Relaxed structures from a DFT study of trisilylamine adsorbed on Si0.5Ge0.5(100), with OH on each dimer's Si and H on its Ge, on alternate sides of the row

They can include metastable forms and reference structures, such as a clean host or a free molecule. Learned potentials proposed many of the starting structures, and made any amorphous part.

A slab (Ge28H33NO4Si31), relaxed in r2SCAN+rVV10 with the first 32 atoms held:
97
Lattice="11.0667 0 0 0 11.0667 0 0 0 32" pbc="T T F"
H 3.598 0.842 5.015
H 9.121 0.841 5.006
H 4.704 1.916 5.021
H 10.257 1.954 5.036
H 0.807 3.582 5.037
H 6.372 3.599 5.017
H 1.93 4.685 5.029
H 7.483 4.721 5.046
H 9.133 6.326 5.044
H 3.584 6.371 5
H 4.724 7.489 5.036
H 10.237 7.505 5.044
H 0.831 9.102 5.049
H 6.342 9.119 5.042
H 1.928 10.234 5.017
H 7.467 10.225 5.018
Ge 2.767 0 5.959
Ge 8.3 0 5.959
Si 0 2.767 5.959
Ge 5.533 2.767 5.959
Ge 2.767 5.533 5.959
Si 8.3 5.533 5.959
Si 0 8.3 5.959
Si 5.533 8.3 5.959
Si 1.383 1.383 7.343
Ge 6.917 1.383 7.343
Si 4.15 4.15 7.343
Ge 9.683 4.15 7.343
Si 1.383 6.917 7.343
Si 6.917 6.917 7.343
Ge 4.15 9.683 7.343
Ge 9.683 9.683 7.343
Si 2.725 2.809 8.677
Si 0.05 5.516 8.701
Ge 5.536 5.527 8.722
Ge 2.755 8.274 8.74
Si 8.258 8.307 8.689
Si 5.545 11.054 8.714
Ge 0 0.04 8.762
Ge 8.333 2.738 8.785
Ge 4.12 1.393 9.994
Ge 9.669 6.906 9.986
Si 1.366 4.133 10.132
Si 6.935 4.155 10.063
Si 1.399 9.694 10.059
Si 9.715 1.395 10.224
Ge 4.16 6.911 10.217
Ge 6.904 9.676 10.164
Si 8.284 5.544 11.346
Ge 5.542 2.775 11.391
Ge 11.062 8.317 11.38
Si 2.766 11.058 11.355
Si 0.032 2.767 11.567
Ge 2.731 5.486 11.62
Si 5.535 8.307 11.62
Ge 8.338 11.065 11.635
Si 1.452 1.299 12.81
Ge 9.633 4.236 12.84
Si 6.991 6.852 12.814
Si 4.086 9.768 12.822
Si 9.775 9.616 12.909
Ge 6.842 1.433 12.964
Ge 4.226 4.088 12.968
Ge 1.304 6.977 12.953
Si 5.008 0.429 14.124
Ge 3.266 2.161 14.127
Si 6.06 5.131 14.122
Si 10.521 6.045 14.131
Ge 8.791 7.785 14.104
Ge 2.261 8.896 14.12
Si 0.495 10.622 14.075
Ge 7.768 3.351 14.163
H 2.6 5.346 15.476
H 8.368 8.145 15.539
O 0.132 0.123 15.593
H 2.81 2.487 15.559
H 8.209 3.029 15.607
O 5.738 5.762 15.608
H 2.679 8.568 15.57
O 10.927 5.609 15.689
O 5.445 11.023 15.655
H 4.948 10.288 16.026
H 10.299 5.035 16.138
H 10.643 10.63 16.142
H 5.107 5.301 16.192
H 5.421 2.835 16.635
Si 2.396 5.116 16.928
H 1.517 3.951 17.17
H 1.871 6.339 17.578
N 3.959 4.794 17.68
Si 4.612 3.181 17.833
H 3.523 2.19 17.991
H 4.382 7.369 18.048
Si 4.61 6.057 18.7
H 6.063 5.833 18.878
H 5.494 3.153 19.027
H 3.955 6.067 20.033

A slab (Ge28H33NO4Si31), relaxed in r2SCAN+rVV10 with the first 32 atoms held:
97
Lattice="11.0667 0 0 0 11.0667 0 0 0 32" pbc="T T F"
H 3.598 0.842 5.015
H 9.121 0.841 5.006
H 4.704 1.916 5.021
H 10.257 1.954 5.036
H 0.807 3.582 5.037
H 6.372 3.599 5.017
H 1.93 4.685 5.029
H 7.483 4.721 5.046
H 9.133 6.326 5.044
H 3.584 6.371 5
H 4.724 7.489 5.036
H 10.237 7.505 5.044
H 0.831 9.102 5.049
H 6.342 9.119 5.042
H 1.928 10.234 5.017
H 7.467 10.225 5.018
Ge 2.767 0 5.959
Ge 8.3 0 5.959
Si 0 2.767 5.959
Ge 5.533 2.767 5.959
Ge 2.767 5.533 5.959
Si 8.3 5.533 5.959
Si 0 8.3 5.959
Si 5.533 8.3 5.959
Si 1.383 1.383 7.343
Ge 6.917 1.383 7.343
Si 4.15 4.15 7.343
Ge 9.683 4.15 7.343
Si 1.383 6.917 7.343
Si 6.917 6.917 7.343
Ge 4.15 9.683 7.343
Ge 9.683 9.683 7.343
Si 2.724 2.809 8.675
Si 0.049 5.518 8.703
Ge 5.535 5.53 8.721
Ge 2.754 8.275 8.741
Si 8.257 8.306 8.689
Si 5.547 11.051 8.715
Ge 0.002 0.039 8.762
Ge 8.333 2.737 8.785
Ge 4.117 1.388 9.991
Ge 9.666 6.908 9.99
Si 1.369 4.136 10.13
Si 6.934 4.157 10.06
Si 1.397 9.691 10.063
Si 9.715 1.394 10.222
Ge 4.163 6.916 10.218
Ge 6.904 9.671 10.166
Ge 5.535 2.777 11.38
Si 8.285 5.538 11.351
Ge 11.052 8.323 11.387
Si 2.774 11.047 11.359
Si 0.036 2.767 11.559
Ge 2.726 5.5 11.618
Si 5.536 8.306 11.632
Ge 8.338 11.062 11.634
Si 1.447 1.29 12.796
Ge 9.641 4.23 12.837
Si 6.99 6.843 12.825
Si 4.085 9.76 12.847
Ge 6.83 1.427 12.944
Si 9.764 9.617 12.926
Ge 4.215 4.088 12.959
Ge 1.291 6.981 12.954
Si 4.995 0.438 14.125
Ge 3.254 2.166 14.113
Ge 7.791 3.319 14.148
Si 6.074 5.075 14.098
Si 10.523 6.021 14.146
Ge 8.799 7.772 14.116
Ge 2.25 8.896 14.129
Si 0.485 10.621 14.082
H 2.8 2.489 15.548
H 2.908 5.762 15.498
O 0.019 0.016 15.606
H 8.203 2.997 15.595
O 5.646 5.537 15.648
H 8.356 8.12 15.55
H 2.642 8.566 15.584
O 10.805 5.449 15.67
O 5.334 10.97 15.658
H 0.605 0.621 16.07
H 6.218 6.188 16.067
H 5.658 0.568 16.274
H 0.31 5.954 16.258
H 5.55 2.853 16.644
Si 3.088 5.784 16.971
H 0.971 3.466 17.279
H 4.046 6.83 17.39
H 1.755 6.162 17.544
N 3.473 4.236 17.65
Si 5.069 3.593 17.848
H 2.535 1.807 18.079
Si 2.141 3.238 18.162
H 6.047 4.644 18.207
H 5.005 2.605 18.959
H 1.75 3.535 19.564

A slab (Ge28H33NO4Si31), relaxed in r2SCAN+rVV10 with the first 32 atoms held:
97
Lattice="11.0667 0 0 0 11.0667 0 0 0 32" pbc="T T F"
H 3.598 0.842 5.015
H 9.121 0.841 5.006
H 4.704 1.916 5.021
H 10.257 1.954 5.036
H 0.807 3.582 5.037
H 6.372 3.599 5.017
H 1.93 4.685 5.029
H 7.483 4.721 5.046
H 9.133 6.326 5.044
H 3.584 6.371 5
H 4.724 7.489 5.036
H 10.237 7.505 5.044
H 0.831 9.102 5.049
H 6.342 9.119 5.042
H 1.928 10.234 5.017
H 7.467 10.225 5.018
Ge 2.767 0 5.959
Ge 8.3 0 5.959
Si 0 2.767 5.959
Ge 5.533 2.767 5.959
Ge 2.767 5.533 5.959
Si 8.3 5.533 5.959
Si 0 8.3 5.959
Si 5.533 8.3 5.959
Si 1.383 1.383 7.343
Ge 6.917 1.383 7.343
Si 4.15 4.15 7.343
Ge 9.683 4.15 7.343
Si 1.383 6.917 7.343
Si 6.917 6.917 7.343
Ge 4.15 9.683 7.343
Ge 9.683 9.683 7.343
Si 2.724 2.809 8.673
Si 0.048 5.518 8.704
Ge 5.539 5.526 8.721
Ge 2.754 8.274 8.743
Si 8.257 8.307 8.687
Si 5.548 11.052 8.715
Ge 11.065 0.042 8.759
Ge 8.333 2.737 8.789
Ge 4.118 1.393 9.988
Ge 9.663 6.909 9.99
Si 1.368 4.131 10.13
Si 6.934 4.155 10.069
Si 1.392 9.695 10.056
Si 9.717 1.394 10.227
Ge 4.166 6.91 10.216
Ge 6.91 9.675 10.165
Si 2.768 11.055 11.345
Ge 5.531 2.775 11.39
Si 8.285 5.541 11.357
Ge 11.047 8.331 11.383
Si 0.04 2.764 11.567
Ge 2.731 5.487 11.614
Si 5.542 8.304 11.62
Ge 8.34 11.065 11.642
Si 1.461 1.292 12.807
Ge 9.64 4.229 12.843
Si 6.987 6.845 12.829
Si 4.083 9.761 12.807
Ge 1.292 6.976 12.928
Si 9.766 9.618 12.939
Ge 6.828 1.425 12.953
Ge 4.212 4.082 12.976
Si 5 0.402 14.12
Ge 3.268 2.152 14.148
Ge 7.767 3.341 14.137
Si 6.049 5.105 14.127
Si 10.535 6.023 14.138
Ge 8.801 7.768 14.12
Ge 2.275 8.875 14.105
Si 0.517 10.598 14.071
H 8.456 0.208 15.453
H 2.811 2.474 15.585
H 8.207 3.02 15.577
H 8.362 8.12 15.557
H 2.674 8.545 15.555
O 5.33 10.842 15.606
O 0.111 11.054 15.627
O 10.879 5.472 15.664
O 5.623 5.574 15.662
H 6.102 6.326 16.023
H 0.742 0.567 16.064
H 5.965 0.236 16.185
H 0.322 6.056 16.232
H 5.639 2.701 16.645
Si 8.68 0.438 16.901
H 9.551 1.61 17.136
H 9.22 10.284 17.545
N 7.123 0.748 17.673
Si 6.459 2.355 17.836
H 7.54 3.355 17.994
H 6.734 9.237 18.053
Si 6.49 10.548 18.699
H 5.033 10.753 18.876
H 5.584 2.369 19.035
H 7.144 10.553 20.032
